Relaxed structures from a DFT study of the ligand transfer F* + Hhfac → hfac* + HF, which hands hfac to a top Hf atom (originally bonded to 5 F and 1 O) on amorphous HfO2 with 6.7 F per nm²

They can include metastable forms and reference structures, such as a clean host or a free molecule. Learned potentials proposed many of the starting structures, and made any amorphous part.

A slab (C5F14H8Hf28O57), relaxed in r2SCAN+rVV10 with the first 49 atoms held:
112
Lattice="11.0452 0 0 -0.3012 10.8186 0 0 0 30" pbc="T T F"
H 3.936 6.808 6
O 4.147 7.473 6.655
H 0.503 1.544 7.021
H 2.618 3.776 7.005
O 1.034 0.885 7.479
O 1.971 3.436 7.627
H 6.892 8.544 7.691
O 1.544 9.102 7.87
O 9.528 8.735 8.066
Hf 3.057 7.979 8.209
H 4.377 10.627 8.22
O 2.018 6.307 8.3
O 4.565 9.685 8.312
O 6.901 8.257 8.61
Hf -0.088 9.996 8.559
O 10.165 4.413 8.75
Hf 2.333 1.742 8.914
O 4.261 1.958 8.916
Hf 1.026 4.792 8.981
H 6.879 6.044 8.958
O 9.872 0.572 9.287
O 6.962 5.309 9.578
O 7.571 2.533 9.751
Hf 8.725 8.243 9.782
O 1.72 0.124 9.932
Hf 5.617 9.168 10.042
O 1.548 3.061 10.13
Hf 8.717 4.309 10.109
O 3.958 7.954 10.117
Hf 5.618 2.347 10.356
O 9.403 6.454 10.389
O 10.53 9.066 10.431
O 5.564 0.263 10.567
Hf 8.797 1.012 10.78
O 7.66 9.826 10.836
O 0.983 5.385 10.872
O 5.046 4.194 10.951
O 6.887 7.56 10.973
O 9.74 2.813 11.216
Hf 6.206 5.764 11.69
O 1.466 8.172 11.661
Hf 0.733 10.249 11.7
Hf -0.152 6.857 11.828
Hf 0.517 3.438 11.92
O 7.726 4.499 11.956
O 4.279 2.079 12.061
O 6.846 1.814 12.203
Hf 3.387 7.977 12.179
O 5.192 9.052 12.168
O 9.963 0.179 12.248
O 0.984 1.502 12.357
O 4.178 6.145 12.359
O 10.303 5.04 12.623
O 2.767 10.185 12.58
Hf 5.178 0.322 12.654
Hf 4.037 3.958 12.815
O 9.401 8.118 12.823
Hf 7.38 8.722 12.764
O 2.048 4.093 13.19
O 6.852 6.846 13.393
Hf 7.389 3.186 13.596
O 5.776 4.407 13.65
O 6.695 10.461 13.577
O 0.413 9.886 13.728
O 0.406 6.848 13.94
Hf 10.73 1.056 13.982
O 2.983 8.086 14.24
O 8.796 1.776 14.285
O -0.048 3.136 14.275
O 4.418 0.144 14.535
O 3.806 2.735 14.545
Hf 10.304 5.124 14.612
O 8.309 4.729 14.74
Hf 2.221 10.105 14.747
Hf 10.12 8.603 14.768
O 7.873 8.645 14.939
O 1.523 1.171 15.037
O 6.423 1.947 15.013
Hf 1.927 3.287 15.119
Hf 7.492 6.598 15.242
Hf 7.792 0.293 15.263
O 9.522 10.514 15.324
O 3.329 5.164 15.383
Hf 1.916 6.853 15.403
O 9.488 6.807 15.626
O 0.871 5.009 15.846
F 5.488 7.118 15.805
Hf 4.634 1.59 15.926
O 0.957 8.601 15.867
F 3.334 0.003 16.64
F 6.235 0.149 16.67
F 5.206 3.499 16.83
Hf 4.64 5.485 16.789
F 2.861 2.621 16.875
H 8.853 3.311 16.927
F 6.786 5.517 16.904
O 8.644 1.586 17.08
F 3.166 7.034 17.071
O 9.412 4.064 17.258
C 9.539 1.316 17.907
F 8.43 9.903 17.851
C 10.273 3.597 18.124
F 10.571 10.179 18.121
F 10.847 5.884 18.366
C 9.375 10.682 18.402
C 10.409 2.279 18.467
F 4.253 5.286 18.639
F 1.362 4.413 18.716
C 0.061 4.67 18.83
H 0.106 1.989 19.196
F 9.205 10.653 19.731
F 10.794 4.645 20.138

A slab (C5F14H8Hf28O57), relaxed in r2SCAN+rVV10 with the first 49 atoms held:
112
Lattice="11.0452 0 0 -0.3012 10.8186 0 0 0 30" pbc="T T F"
H 3.936 6.808 6
O 4.147 7.473 6.655
H 0.503 1.544 7.021
H 2.618 3.776 7.005
O 1.034 0.885 7.479
O 1.971 3.436 7.627
H 6.892 8.544 7.691
O 1.544 9.102 7.87
O 9.528 8.735 8.066
Hf 3.057 7.979 8.209
H 4.377 10.627 8.22
O 2.018 6.307 8.3
O 4.565 9.685 8.312
O 6.901 8.257 8.61
Hf -0.088 9.996 8.559
O 10.165 4.413 8.75
Hf 2.333 1.742 8.914
O 4.261 1.958 8.916
Hf 1.026 4.792 8.981
H 6.879 6.044 8.958
O 9.872 0.572 9.287
O 6.962 5.309 9.578
O 7.571 2.533 9.751
Hf 8.725 8.243 9.782
O 1.72 0.124 9.932
Hf 5.617 9.168 10.042
O 1.548 3.061 10.13
Hf 8.717 4.309 10.109
O 3.958 7.954 10.117
Hf 5.618 2.347 10.356
O 9.403 6.454 10.389
O 10.53 9.066 10.431
O 5.564 0.263 10.567
Hf 8.797 1.012 10.78
O 7.66 9.826 10.836
O 0.983 5.385 10.872
O 5.046 4.194 10.951
O 6.887 7.56 10.973
O 9.74 2.813 11.216
Hf 6.206 5.764 11.69
O 1.466 8.172 11.661
Hf 0.733 10.249 11.7
Hf -0.152 6.857 11.828
Hf 0.517 3.438 11.92
O 7.726 4.499 11.956
O 4.279 2.079 12.061
O 6.846 1.814 12.203
Hf 3.387 7.977 12.179
O 5.192 9.052 12.168
O 9.935 0.188 12.273
O 0.971 1.496 12.355
O 4.184 6.144 12.365
Hf 5.172 0.32 12.646
O 10.301 5.042 12.62
O 2.759 10.181 12.564
Hf 7.386 8.719 12.748
Hf 4.04 3.957 12.82
O 9.403 8.121 12.819
O 2.053 4.091 13.188
O 6.859 6.844 13.386
O 6.702 10.466 13.535
Hf 7.388 3.175 13.61
O 5.782 4.397 13.662
O 0.406 9.895 13.729
O 0.407 6.854 13.932
Hf 10.728 1.062 13.997
O 2.982 8.099 14.237
O -0.037 3.144 14.256
O 8.805 1.795 14.362
O 4.384 0.166 14.509
O 3.802 2.738 14.55
Hf 10.31 5.122 14.607
Hf 2.215 10.109 14.744
O 8.312 4.729 14.754
Hf 10.125 8.61 14.768
O 7.869 8.66 14.93
O 1.523 1.182 15.04
O 6.417 1.912 15.03
Hf 1.929 3.297 15.128
Hf 7.789 0.226 15.238
Hf 7.497 6.601 15.233
O 3.334 5.179 15.369
Hf 1.915 6.859 15.399
O 9.522 10.509 15.358
O 9.487 6.814 15.61
O 0.882 5.039 15.833
F 5.489 7.118 15.769
Hf 4.631 1.58 15.92
O 0.95 8.604 15.867
F 5.885 10.696 16.474
F 3.03 10.809 16.631
H 9.281 2.683 16.688
F 5.246 3.552 16.75
Hf 4.647 5.505 16.769
F 2.89 2.638 16.88
F 6.814 5.583 16.943
O 9.811 3.455 17.032
F 3.172 7.042 17.069
O 8.218 1.458 17.211
C 9.4 3.726 18.242
F 10.022 5.996 18.205
C 7.825 1.923 18.298
F 5.485 1.458 18.426
F 4.285 5.277 18.626
C 8.406 3.058 18.903
F 0.43 4.555 18.923
C 10.179 4.865 18.892
C 6.677 1.204 19.044
F 6.568 10.716 19.074
H 8.099 3.386 19.882
F 9.758 5.068 20.143
F 6.553 1.651 20.291

A slab (C5F13H7Hf28O57), relaxed in r2SCAN+rVV10 with the first 49 atoms held:
110
Lattice="11.0452 0 0 -0.3012 10.8186 0 0 0 30" pbc="T T F"
H 3.936 6.808 6
O 4.147 7.473 6.655
H 0.503 1.544 7.021
H 2.618 3.776 7.005
O 1.034 0.885 7.479
O 1.971 3.436 7.627
H 6.892 8.544 7.691
O 1.544 9.102 7.87
O 9.528 8.735 8.066
Hf 3.057 7.979 8.209
H 4.377 10.627 8.22
O 2.018 6.307 8.3
O 4.565 9.685 8.312
O 6.901 8.257 8.61
Hf -0.088 9.996 8.559
O 10.165 4.413 8.75
Hf 2.333 1.742 8.914
O 4.261 1.958 8.916
Hf 1.026 4.792 8.981
H 6.879 6.044 8.958
O 9.872 0.572 9.287
O 6.962 5.309 9.578
O 7.571 2.533 9.751
Hf 8.725 8.243 9.782
O 1.72 0.124 9.932
Hf 5.617 9.168 10.042
O 1.548 3.061 10.13
Hf 8.717 4.309 10.109
O 3.958 7.954 10.117
Hf 5.618 2.347 10.356
O 9.403 6.454 10.389
O 10.53 9.066 10.431
O 5.564 0.263 10.567
Hf 8.797 1.012 10.78
O 7.66 9.826 10.836
O 0.983 5.385 10.872
O 5.046 4.194 10.951
O 6.887 7.56 10.973
O 9.74 2.813 11.216
Hf 6.206 5.764 11.69
O 1.466 8.172 11.661
Hf 0.733 10.249 11.7
Hf -0.152 6.857 11.828
Hf 0.517 3.438 11.92
O 7.726 4.499 11.956
O 4.279 2.079 12.061
O 6.846 1.814 12.203
Hf 3.387 7.977 12.179
O 5.192 9.052 12.168
O 9.94 0.184 12.27
O 0.971 1.495 12.353
O 4.178 6.145 12.359
Hf 5.154 0.32 12.648
O 10.302 5.042 12.611
O 2.768 10.196 12.582
Hf 7.389 8.709 12.747
Hf 4.04 3.963 12.814
O 9.404 8.119 12.824
O 2.053 4.096 13.197
O 6.866 6.836 13.377
O 6.693 10.462 13.527
Hf 7.39 3.179 13.609
O 5.782 4.399 13.642
O 0.406 9.893 13.733
O 0.404 6.854 13.936
Hf 10.725 1.056 13.999
O 2.981 8.099 14.234
O 8.792 1.769 14.342
O -0.046 3.137 14.251
O 4.435 0.14 14.552
O 3.808 2.755 14.56
Hf 10.309 5.13 14.596
O 8.327 4.729 14.727
Hf 10.119 8.605 14.779
Hf 2.221 10.106 14.759
O 7.848 8.659 14.923
O 1.531 1.175 15.025
O 6.409 1.932 15.015
Hf 1.915 3.287 15.131
Hf 7.778 0.228 15.198
Hf 7.473 6.577 15.23
O 3.362 5.224 15.404
Hf 1.923 6.848 15.395
O 9.504 10.509 15.363
O 9.475 6.812 15.62
F 5.462 7.067 15.728
O 0.871 5.014 15.837
Hf 4.631 1.612 15.929
O 0.957 8.61 15.861
F 3.357 0.003 16.646
F 6.415 0.165 16.735
F 6.761 5.415 16.805
F 2.841 2.598 16.862
F 5.159 3.509 16.916
Hf 4.628 5.511 16.866
F 3.086 7.052 17.105
O 5.339 6.917 18.419
O 3.561 4.887 18.559
C 4.784 7.291 19.475
F 0.949 4.829 19.602
C 3.2 5.483 19.621
F 6.562 8.855 19.653
F 4.533 9.613 19.72
C 3.718 6.659 20.128
C 5.33 8.597 20.081
C 2.06 4.767 20.35
F 2.362 3.481 20.544
H 3.333 7.066 21.048
F 5.349 8.545 21.422
F 1.791 5.319 21.54
